Relaxed point defects in Ag2MgGeS4 (I-4)

Each is one defect in a periodic cell, named by the atoms that it adds and removes. Nearby atoms may have rearranged, and its site needn't be the most stable one. Unless it was free, the lattice is the bulk crystal's, which may come from another functional.

Mg in place of one S atom (Ag12Ge6Mg7S23, charge +4), relaxed in r2SCAN:
48
Lattice="2.8769 -8.6306 -5.4057 2.8769 8.6306 -5.4057 8.6306 -2.8769 5.4057" pbc="T T T"
Ag 5.703 -0.119 -10.681
Ag 5.901 -3.293 -8.114
Ge 8.568 -0.081 -8.11
Ag 5.741 2.941 -8.016
S 7.352 -1.536 -6.917
S 4.148 1.194 -6.897
S 4.187 -4.513 -6.766
Mg 5.408 -0.586 -5.919
Ag 2.918 -2.794 -5.394
Mg 11.626 -0.079 -5.361
Ag 8.539 -3 -5.282
Mg 5.57 -5.832 -5.234
S 4.499 3.964 -4.398
S 10.379 -1.795 -4.169
S 12.852 -4.447 -3.876
S 6.973 -4.308 -3.908
S 4.464 -1.465 -3.921
S 4.361 -7.367 -3.832
Mg 8.446 2.873 -3.246
Ge 11.517 -3.05 -2.736
Ge 5.761 -2.831 -2.744
Ag 2.785 0.068 -2.714
Ag 8.509 -5.896 -2.48
Ag 9.119 -0.467 -2.504
Ge 4.975 3.469 -2.337
S 7.044 4.07 -1.684
S 9.954 1.749 -1.648
S 7.073 -1.477 -1.516
S 10.112 -4.179 -1.421
S 4.453 -4.068 -1.397
S 1.301 -1.572 -1.418
S 4.287 1.661 -1.372
S 10.284 -9.939 -1.342
S 7.002 -7.614 -1.252
Ag 6.294 -5.438 -0.574
Ag 11.21 -0.134 -0.28
Mg 2.876 -2.803 -0.051
Mg 8.623 -2.749 -0.123
Ag 5.769 0.079 -0.033
Mg 8.506 2.853 0.145
S 4.102 -1.25 1.317
S 9.928 -7.077 1.424
S 7.39 -4.323 1.411
S 9.839 -1.3 1.404
S 7.271 1.325 1.519
Ge 8.742 -5.704 2.646
Ag 5.772 -2.52 2.645
Ge 8.605 0.001 2.726

Mg in place of one S atom (Ag12Ge6Mg7S23, charge -2), loosely relaxed in r2SCAN:
48
Lattice="2.8769 -8.6306 -5.4057 2.8769 8.6306 -5.4057 8.6306 -2.8769 5.4057" pbc="T T T"
Ag 5.515 -2.828 -8.014
S 7.373 -1.337 -6.997
S 4.239 1.388 -6.943
S 4.171 -4.524 -6.677
Mg 5.997 0.157 -5.773
Mg 5.839 -5.801 -5.381
Mg 5.756 5.529 -5.371
Ag 8.447 -2.674 -5.14
Ag 7.502 1.984 -4.501
S 4.612 -1.138 -4.289
S 10.43 -1.475 -4.115
S 4.562 -7.311 -3.972
S 12.817 -4.137 -4.043
S 6.952 -4.238 -3.936
S 4.267 4.381 -3.875
Ag 8.59 -0.069 -3.188
Ge 5.882 -8.676 -2.756
Ag 8.56 -5.808 -2.754
Ge 11.566 -2.801 -2.76
Ag 2.855 0.015 -2.809
Mg 5.969 0.195 -2.788
Ge 5.908 3.134 -2.796
Ag 8.706 5.57 -2.718
Ag 3.072 -5.572 -2.604
Ge 5.367 -3.111 -2.573
S 10.133 -4.018 -1.551
S 10.148 1.663 -1.573
S 10.223 -9.904 -1.512
S 1.463 -1.678 -1.45
S 7.083 -7.389 -1.405
S 7.043 -1.647 -1.446
S 4.47 1.598 -1.405
S 7.055 4.398 -1.193
S 4.469 -4.755 -0.703
Mg 8.771 -8.537 -0.101
Ag 0.143 0.018 -0.081
Ag 11.542 0.125 -0.077
Mg 8.673 2.991 -0.105
Ag 11.493 -5.478 -0.008
Mg 8.62 -2.805 -0.023
Ag 5.859 0.01 0.154
S 7.443 -4.504 1.283
S 10.046 -7.042 1.393
S 4.19 -1.422 1.35
S 9.928 -1.261 1.362
S 7.503 1.435 1.428
Ge 8.697 -5.724 2.633
Ge 8.696 0.036 2.698

Mg in place of one S atom (Ag12Ge6Mg7S23, charge +3, atomic moments summing to 0.7 μB), loosely relaxed in r2SCAN:
48
Lattice="2.8769 -8.6306 -5.4057 2.8769 8.6306 -5.4057 8.6306 -2.8769 5.4057" pbc="T T T"
Ag 5.688 2.758 -8.114
Ag 6.138 -3.383 -7.942
S 7.369 -1.407 -6.922
S 4.119 1.258 -6.774
S 4.227 -4.398 -6.729
Mg 5.036 -0.989 -6.586
Ag 8.61 -2.885 -5.389
Ag 2.989 3.026 -5.374
Mg 5.694 -5.8 -5.346
Ag 14.269 -2.937 -5.31
S 4.614 -1.5 -4.119
S 10.201 -1.464 -4.099
S 4.814 4.133 -4.092
S 4.47 -7.362 -3.975
S 7.092 -4.304 -4.009
S 12.782 -4.171 -3.679
Ge 5.771 -8.692 -2.767
Ge 5.782 -2.977 -2.842
Mg 5.734 0.176 -2.81
Ge 6.121 2.87 -2.77
Ge 11.353 -2.731 -2.718
Ag 8.65 5.786 -2.586
Ag 8.579 -5.842 -2.516
Ag 2.493 0.227 -2.455
Ag 8.924 -0.185 -2.343
S 4.419 -4.157 -1.561
S 6.958 -1.515 -1.494
S 4.41 1.69 -1.473
S 10.257 -9.848 -1.395
S 7.016 -7.493 -1.357
S 10.005 -3.972 -1.423
S 1.285 -1.615 -1.354
S 10.187 1.696 -1.394
S 7.168 4.189 -1.296
Ag 6.198 -5.416 -0.396
Ag 11.306 -5.613 -0.092
Mg 2.993 -2.806 -0.093
Mg 8.719 -8.579 -0.023
Mg 8.57 -2.721 0.099
Mg 8.754 2.972 0.127
Ag 5.628 0.345 0.262
S 9.93 -7.048 1.443
S 4.231 -1.345 1.406
S 9.901 -1.14 1.378
S 7.357 -4.343 1.461
S 7.422 1.471 1.504
Ge 8.644 -5.718 2.681
Ge 8.646 0.096 2.744

Mg in place of one S atom (Ag12Ge6Mg7S23, charge -1, atomic moments summing to 0.6 μB), loosely relaxed in r2SCAN:
48
Lattice="2.8769 -8.6306 -5.4057 2.8769 8.6306 -5.4057 8.6306 -2.8769 5.4057" pbc="T T T"
Ag 5.57 -2.83 -8.06
S 4.121 1.485 -7.054
S 7.325 -1.279 -6.961
S 4.215 -4.516 -6.699
Mg 5.811 0.229 -5.918
Mg 5.861 -5.818 -5.404
Ag 2.902 -2.639 -5.432
Ag 2.893 2.998 -5.415
Mg 5.801 5.549 -5.383
Ag 8.389 -2.795 -5.265
Ag 7.579 1.967 -4.517
S 4.636 -1.104 -4.325
S 10.284 -1.515 -4.176
S 4.559 -7.307 -3.992
S 12.781 -4.13 -4.039
S 6.983 -4.308 -3.912
S 4.364 4.324 -3.87
Ag 8.792 0.045 -2.851
Ge 11.472 -2.795 -2.805
Ag 2.862 -0.003 -2.849
Mg 6.014 0.138 -2.828
Ge 5.924 3.037 -2.813
Ge 5.853 -8.651 -2.74
Ag 8.533 -5.863 -2.631
Ag 3.082 -5.553 -2.635
Ge 5.411 -3.144 -2.586
S 10.209 -9.881 -1.476
S 10.131 -4.035 -1.524
S 7.118 -1.61 -1.484
S 10.189 1.718 -1.496
S 1.473 -1.659 -1.436
S 4.547 1.599 -1.444
S 6.99 -7.382 -1.303
S 7.059 4.327 -1.315
S 4.502 -4.743 -0.75
Mg 8.725 -8.549 -0.063
Ag 0.112 0.015 -0.07
Mg 8.633 2.982 -0.061
Mg 8.633 -2.807 -0.008
Ag 5.896 -0.024 0.154
S 7.427 -4.507 1.283
S 10.03 -7.029 1.39
S 4.182 -1.385 1.373
S 9.914 -1.261 1.394
S 7.467 1.438 1.472
Ge 8.717 -5.689 2.633
Ag 5.853 -2.999 2.654
Ge 8.686 0.045 2.723

Mg in place of one Ag atom (Ag11Ge6Mg7S24, charge +1), loosely relaxed in r2SCAN:
48
Lattice="2.8769 -8.6306 -5.4057 2.8769 8.6306 -5.4057 8.6306 -2.8769 5.4057" pbc="T T T"
Ag 5.767 -2.891 -8.138
Ge 8.629 -0.037 -8.119
S 4.225 1.262 -6.854
S 4.216 -4.488 -6.83
S 7.275 -1.255 -6.846
Mg 5.772 -5.737 -5.427
Ag 2.889 -2.856 -5.409
Ag 8.615 -2.873 -5.415
Mg 5.748 0.005 -5.402
Ag 2.879 2.857 -5.401
Mg 5.78 5.726 -5.396
S 4.471 -7.358 -4.071
S 12.793 -4.172 -4.06
S 7.002 -4.209 -3.992
S 4.498 -1.539 -3.982
S 10.258 -1.536 -4.021
S 7.015 1.541 -3.991
S 4.509 4.191 -4
Ag 2.877 -5.754 -2.738
Ag 8.629 -5.75 -2.71
Ge 5.752 -2.881 -2.71
Ge 11.511 -2.84 -2.728
Ag 2.884 -0.028 -2.658
Ag 8.608 -0.028 -2.704
Ge 5.759 2.862 -2.709
Ge 11.466 2.868 -2.703
Ag 8.625 5.745 -2.649
S 7.052 -7.368 -1.452
S 4.405 -4.143 -1.45
S 10.207 -4.129 -1.468
S 10.224 -9.904 -1.351
S 1.279 -1.607 -1.352
S 7.08 -1.643 -1.41
S 4.424 1.619 -1.417
S 10.167 1.599 -1.421
S 7.075 4.115 -1.403
Mg 8.607 -8.584 -0.006
Ag 5.746 -5.73 0.008
Mg 8.65 -2.895 -0.028
Ag 5.762 0.003 -0.009
Mg 8.61 2.838 -0.01
Mg 11.501 5.745 -0.01
S 9.875 -7.048 1.417
S 7.374 -4.402 1.43
S 9.898 -1.366 1.435
S 4.149 -1.347 1.425
S 7.385 1.301 1.442
Ge 8.672 -0.007 2.697

Ge in place of one S atom (Ag12Ge7Mg6S23, charge -2), relaxed in r2SCAN:
48
Lattice="2.8769 -8.6306 -5.4057 2.8769 8.6306 -5.4057 8.6306 -2.8769 5.4057" pbc="T T T"
Ag 5.671 -2.932 -8.157
Ag 5.794 2.839 -7.962
S 7.268 -1.296 -6.953
S 4.143 -4.492 -6.798
S 4.199 1.186 -6.825
Mg 5.725 -0.105 -5.461
Mg 5.725 -5.721 -5.393
Ag 8.573 -2.79 -5.412
Mg 11.463 0.019 -5.401
Ag 2.991 2.89 -5.385
Mg 5.786 5.655 -5.341
Ge 7.222 1.434 -4.2
S 4.5 -7.296 -3.99
S 12.752 -4.238 -4.044
S 6.946 -4.131 -4.014
S 4.398 -1.538 -3.999
S 10.235 -1.532 -3.991
S 4.5 4.237 -3.904
Ag 8.589 -5.694 -2.803
Ge 11.5 -2.885 -2.76
Ge 5.897 2.759 -2.809
Ge 5.769 -8.653 -2.739
Ge 5.693 -2.826 -2.689
Ag 8.562 -0.034 -2.71
Ag 2.914 0.072 -2.631
Ge 11.553 2.865 -2.642
Ag 8.585 5.665 -2.623
S 7.138 -7.377 -1.511
S 10.137 -4.144 -1.473
S 10.155 -9.878 -1.419
S 4.495 -4.168 -1.368
S 1.424 -1.655 -1.38
S 10.22 1.617 -1.375
S 4.369 1.719 -1.376
S 7.06 -1.653 -1.342
S 7.015 4.161 -1.332
Ag 5.698 0.079 -0.062
Mg 8.604 2.882 -0.073
Ag 11.409 -5.758 0.016
Mg 8.678 -2.863 -0.006
Ag 0.022 -0.014 -0.03
Ag 5.899 -5.682 0.063
S 4.169 -1.354 1.404
S 9.903 -1.3 1.418
S 7.385 1.335 1.392
S 9.888 -7.147 1.48
S 7.506 -4.36 1.493
Ge 8.61 0.002 2.691

Ge in place of one S atom (Ag12Ge7Mg6S23, charge -1, atomic moments summing to 0.6 μB), loosely relaxed in r2SCAN:
48
Lattice="2.8769 -8.6306 -5.4057 2.8769 8.6306 -5.4057 8.6306 -2.8769 5.4057" pbc="T T T"
Ag 5.691 -2.956 -8.186
Ag 5.793 2.868 -7.978
S 7.258 -1.311 -6.955
S 4.16 -4.488 -6.813
S 4.172 1.203 -6.839
Mg 5.639 -0.185 -5.493
Mg 5.718 -5.724 -5.39
Ag 8.542 -2.801 -5.412
Ag 2.946 2.892 -5.396
Mg 5.782 5.705 -5.361
Ge 7.124 1.382 -4.172
S 4.491 -7.287 -3.974
S 6.971 -4.174 -3.984
S 12.76 -4.217 -4.025
S 10.253 -1.553 -4.035
S 4.517 4.22 -3.963
S 4.393 -1.612 -3.944
Ag 8.623 -5.747 -2.769
Ge 11.493 -2.886 -2.759
Ge 5.834 2.791 -2.762
Ge 5.756 -8.649 -2.73
Ge 5.731 -2.869 -2.672
Ag 8.741 0.058 -2.711
Ag 2.905 0.069 -2.627
Ag 8.579 5.672 -2.617
S 7.121 -7.387 -1.484
S 10.142 -4.127 -1.463
S 7.099 -1.569 -1.452
S 10.167 -9.882 -1.439
S 1.402 -1.631 -1.388
S 4.374 1.698 -1.366
S 10.224 1.675 -1.36
S 4.519 -4.173 -1.313
S 7.005 4.166 -1.337
Mg 8.623 -8.618 -0.015
Ag 11.412 -5.766 -0.004
Mg 8.657 -2.819 -0.036
Ag 0.02 0.01 -0.021
Ag 5.704 0.04 -0.04
Mg 8.593 2.914 -0.043
Ag 5.917 -5.764 0.136
S 4.162 -1.342 1.415
S 9.906 -1.306 1.414
S 7.388 1.325 1.377
S 9.883 -7.134 1.478
S 7.492 -4.339 1.47
Ge 8.68 -5.736 2.74
Ge 8.621 0.005 2.682

Ge in place of one Ag atom (Ag11Ge7Mg6S24, charge +3), loosely relaxed in r2SCAN:
48
Lattice="2.8769 -8.6306 -5.4057 2.8769 8.6306 -5.4057 8.6306 -2.8769 5.4057" pbc="T T T"
Ag 5.778 -2.93 -8.134
Ge 8.629 -0.159 -8.049
S 4.277 1.317 -6.862
S 4.217 -4.477 -6.829
S 7.237 -1.31 -6.799
Mg 5.768 -5.744 -5.469
Ag 8.571 -2.922 -5.35
Ag 2.895 -2.821 -5.425
Mg 5.743 0.022 -5.357
Ag 2.904 2.865 -5.404
Mg 5.785 5.737 -5.333
S 4.328 -7.447 -4.121
S 12.941 -4.087 -4.138
S 6.948 -4.257 -3.968
S 4.481 -1.541 -3.972
S 10.247 -1.512 -4.049
S 7.029 1.556 -3.974
S 4.51 4.185 -3.987
Ag 2.857 -5.686 -2.765
Ge 11.334 2.893 -2.752
Ag 8.619 -5.759 -2.73
Ge 5.73 -2.887 -2.701
Ge 11.53 -2.713 -2.722
Ag 8.56 -0.048 -2.7
Ge 5.768 2.863 -2.688
Ag 2.956 -0.026 -2.647
Ag 8.595 5.724 -2.627
S 10.29 -4.151 -1.584
S 6.999 -7.359 -1.484
S 4.341 -4.124 -1.458
S 7.081 -1.677 -1.406
S 4.448 1.609 -1.388
S 10.163 1.582 -1.427
S 7.069 4.118 -1.361
S 10.318 -10.034 -1.28
S 1.194 -1.449 -1.299
Mg 8.702 -2.937 -0.108
Mg 8.586 -8.525 0.027
Ag 5.7 -5.701 -0.01
Ge 0.002 -0.007 -0.005
Ag 5.82 0.004 -0.026
Mg 8.589 2.789 -0.028
S 9.863 -6.947 1.425
S 7.323 -4.346 1.384
S 9.968 -1.429 1.396
S 4.188 -1.336 1.441
S 7.405 1.24 1.504
Ge 8.806 -0.04 2.644

Ge in place of one Ag atom (Ag11Ge7Mg6S24, charge +1), relaxed in r2SCAN:
48
Lattice="2.8769 -8.6306 -5.4057 2.8769 8.6306 -5.4057 8.6306 -2.8769 5.4057" pbc="T T T"
Ag 5.747 -2.911 -8.103
Ge 8.677 -0.042 -8.09
S 4.211 -4.517 -6.81
S 7.298 -1.27 -6.848
S 4.206 1.223 -6.809
Mg 5.816 -5.738 -5.453
Ag 2.896 -2.903 -5.394
Ag 8.626 -2.883 -5.411
Ag 14.359 -2.844 -5.377
Mg 5.78 -0.04 -5.386
Mg 11.482 -0.026 -5.429
Ag 2.893 2.911 -5.418
Ag 8.599 2.874 -5.417
Mg 5.722 5.797 -5.378
S 4.577 -7.329 -4.021
S 7.018 -4.216 -3.97
S 12.766 -4.223 -3.982
S 4.49 -1.55 -3.986
S 10.255 -1.562 -3.98
S 7.008 1.537 -4.002
S 4.513 4.206 -3.997
Ge 2.876 -5.767 -2.764
Ag 8.638 -5.777 -2.698
Ge 5.775 -2.857 -2.726
Ge 11.484 -2.92 -2.717
Ag 2.858 0.007 -2.701
Ag 8.633 0.001 -2.719
Ge 5.765 2.87 -2.714
Ge 11.453 2.924 -2.678
Ag 8.635 5.736 -2.693
S 10.177 -9.88 -1.42
S 7.075 -7.374 -1.407
S 10.176 -4.152 -1.406
S 4.396 -4.106 -1.421
S 1.307 -1.598 -1.416
S 7.087 -1.622 -1.425
S 4.437 1.605 -1.446
S 10.158 1.628 -1.423
S 7.081 4.123 -1.42
Mg 8.636 -2.868 -0.003
Ag 5.773 0.016 -0.004
Mg 8.615 2.871 0.002
S 9.829 -7.054 1.415
S 7.354 -4.411 1.398
S 4.171 -1.341 1.421
S 9.894 -1.321 1.402
S 7.385 1.327 1.427
Ge 8.639 -0.007 2.696

Ge in place of one Ag atom (Ag11Ge7Mg6S24, charge +2, atomic moments summing to 0.7 μB), relaxed in r2SCAN:
48
Lattice="2.8769 -8.6306 -5.4057 2.8769 8.6306 -5.4057 8.6306 -2.8769 5.4057" pbc="T T T"
Ag 5.781 -2.926 -8.117
Ge 8.637 -0.088 -8.068
S 4.248 1.28 -6.858
S 4.21 -4.488 -6.824
S 7.26 -1.28 -6.817
Mg 5.776 -5.736 -5.448
Ag 8.583 -2.896 -5.374
Ag 2.901 -2.83 -5.424
Mg 5.751 0.017 -5.38
Ag 2.895 2.857 -5.405
Mg 5.793 5.724 -5.352
S 4.446 -7.371 -4.045
S 6.976 -4.234 -3.973
S 12.828 -4.185 -4.042
S 4.494 -1.537 -3.981
S 10.26 -1.538 -4.034
S 7.026 1.548 -3.978
S 4.507 4.185 -3.993
Ag 8.622 -5.765 -2.716
Ag 2.862 -5.719 -2.75
Ge 5.739 -2.882 -2.704
Ge 11.508 -2.794 -2.708
Ag 2.928 -0.016 -2.665
Ag 8.588 -0.048 -2.708
Ge 5.763 2.862 -2.699
Ge 11.418 2.862 -2.737
Ag 8.604 5.728 -2.653
S 4.373 -4.134 -1.454
S 10.223 -4.14 -1.502
S 10.211 -9.907 -1.386
S 7.03 -7.355 -1.447
S 7.076 -1.655 -1.408
S 1.29 -1.582 -1.376
S 4.436 1.615 -1.405
S 10.174 1.583 -1.431
S 7.065 4.127 -1.389
Mg 8.663 -2.904 -0.054
Mg 8.592 -8.557 0.014
Ag 5.714 -5.699 0.009
Ag 5.79 0.003 -0.015
Mg 8.604 2.821 -0.047
S 9.884 -7.013 1.405
S 7.361 -4.383 1.411
S 9.924 -1.384 1.415
S 4.166 -1.331 1.434
S 7.396 1.299 1.448
Ge 8.724 -0.002 2.655
Ge 8.623 -2.889 5.389

Ge in place of one Mg atom (Ag12Ge7Mg5S24, charge +2), relaxed in r2SCAN:
48
Lattice="2.8769 -8.6306 -5.4057 2.8769 8.6306 -5.4057 8.6306 -2.8769 5.4057" pbc="T T T"
Ag 5.745 2.905 -8.073
Ag 5.779 -2.904 -8.044
S 4.206 -4.512 -6.813
S 7.224 -1.2 -6.671
S 4.302 1.178 -6.718
Mg 5.731 -5.775 -5.405
Ag 8.726 -2.92 -5.387
Ge 5.749 0.002 -5.407
Ag 2.879 2.916 -5.403
S 4.563 -1.445 -4.108
S 6.938 1.465 -4.106
S 4.447 -7.288 -3.955
S 12.817 -4.267 -3.982
S 7.034 -4.21 -4.009
S 10.362 -1.573 -3.96
S 4.491 4.226 -3.996
Ge 5.747 -8.53 -2.671
Ag 8.644 -5.78 -2.704
Ge 11.524 -3.004 -2.712
Ge 5.857 -2.856 -2.715
Ag 2.807 -0.015 -2.729
Ag 8.684 -0.032 -2.73
Ge 5.648 2.857 -2.692
S 4.414 -4.018 -1.488
S 1.317 -1.617 -1.45
S 10.174 1.594 -1.469
S 7.088 4.06 -1.49
S 10.191 -9.893 -1.441
S 7.077 -7.349 -1.363
S 10.156 -4.135 -1.401
S 7.084 -1.542 -1.43
S 4.385 1.557 -1.425
Mg 8.689 -8.633 -0.016
Ag 11.492 -5.757 -0.013
Ag 5.699 -5.696 -0.049
Mg 8.6 -2.851 0.003
Mg 2.861 -2.826 -0.009
Mg 8.639 2.833 -0.016
Ag 5.696 -0.036 0.093
S 9.917 -7.089 1.426
S 7.354 -4.441 1.385
S 9.885 -1.315 1.383
S 7.37 1.322 1.412
S 4.048 -1.339 1.531
Ge 8.624 -5.757 2.67
Ag 5.779 -2.881 2.714
Ge 8.637 -0.001 2.689
Ag 8.626 -2.882 5.382
